Relaxed structures from a DFT study of gaseous Mo(NtBu)2(OH); name: bis(tert-butylimido)(hydroxo)molybdenum

They can include metastable forms and fragments. An ion may have rearranged or come apart. Learned potentials proposed many of the starting structures.

The neutral form of Mo(NtBu)2(OH) (8 C, 19 H, 1 Mo, 2 N and 1 O atoms, doublet), relaxed in ωB97X-D3(BJ):
31
pbc="F F F"
Mo -1.139 -1.615 0.394
C 2.415 -0.101 0.231
C 1.876 -1.349 -0.48
C 1.799 -1.113 -1.995
C 2.762 -2.565 -0.173
N 0.539 -1.637 -0.014
H 2.407 -0.249 1.322
H 1.79 0.774 -0.003
H 3.448 0.115 -0.085
H 1.398 -2.003 -2.502
H 2.8 -0.896 -2.402
H 1.138 -0.261 -2.217
H 2.789 -2.755 0.912
H 3.793 -2.392 -0.522
H 2.366 -3.462 -0.67
C -1.245 1.916 -0.727
C -1.759 1.43 0.634
C -3.198 1.911 0.865
C -0.843 1.922 1.763
N -1.751 -0.018 0.633
H -1.883 1.532 -1.538
H -1.247 3.017 -0.772
H -0.219 1.558 -0.898
H -3.859 1.544 0.065
H -3.245 3.012 0.881
H -3.579 1.531 1.826
H -1.198 1.546 2.735
H -0.826 3.023 1.799
H 0.183 1.557 1.608
O -2.288 -3.017 -0.234
H -3.226 -2.955 -0.437

The cation of Mo(NtBu)2(OH) (8 C, 19 H, 1 Mo, 2 N and 1 O atoms, charge +1, singlet), relaxed in ωB97X-D3(BJ):
31
pbc="F F F"
Mo -1.085 -1.689 0.724
C 2.359 -0.027 0.203
C 1.81 -1.313 -0.421
C 1.578 -1.162 -1.931
C 2.729 -2.507 -0.125
N 0.515 -1.642 0.162
H 2.446 -0.124 1.296
H 1.719 0.835 -0.03
H 3.361 0.178 -0.201
H 1.158 -2.085 -2.357
H 2.539 -0.954 -2.425
H 0.891 -0.329 -2.145
H 2.865 -2.642 0.958
H 3.717 -2.325 -0.574
H 2.317 -3.433 -0.552
C -1.227 1.705 -0.737
C -1.706 1.352 0.676
C -3.152 1.814 0.9
C -0.77 1.918 1.751
N -1.694 -0.102 0.795
H -1.879 1.25 -1.498
H -1.255 2.796 -0.869
H -0.197 1.363 -0.903
H -3.824 1.381 0.145
H -3.204 2.91 0.822
H -3.507 1.522 1.899
H -1.112 1.635 2.758
H -0.764 3.016 1.692
H 0.26 1.559 1.609
O -2.05 -2.607 -0.577
H -2.836 -2.292 -1.043

The anion of Mo(NtBu)2(OH) (8 C, 19 H, 1 Mo, 2 N and 1 O atoms, charge -1, singlet), relaxed in ωB97X-D3(BJ):
31
pbc="F F F"
Mo -1.012 -1.526 0.718
C 1.156 -1.003 -2.445
C 1.598 -1.438 -1.038
C 2.468 -2.704 -1.134
C 2.402 -0.309 -0.373
N 0.431 -1.721 -0.251
H 0.516 -0.111 -2.372
H 0.56 -1.802 -2.914
H 2.024 -0.776 -3.091
H 2.762 -3.031 -0.124
H 3.382 -2.53 -1.731
H 1.891 -3.52 -1.6
H 1.78 0.595 -0.299
H 3.32 -0.071 -0.942
H 2.68 -0.605 0.651
C -0.526 2.107 2.006
C -1.571 1.562 1.019
C -1.279 2.094 -0.394
C -2.979 2.005 1.456
N -1.503 0.129 1.015
H 0.478 1.773 1.705
H -0.545 3.211 2.048
H -0.721 1.707 3.014
H -0.271 1.782 -0.707
H -1.344 3.197 -0.438
H -1.997 1.662 -1.108
H -3.73 1.592 0.763
H -3.077 3.107 1.471
H -3.198 1.615 2.462
O -2.014 -3.057 1.422
H -1.681 -3.933 1.212
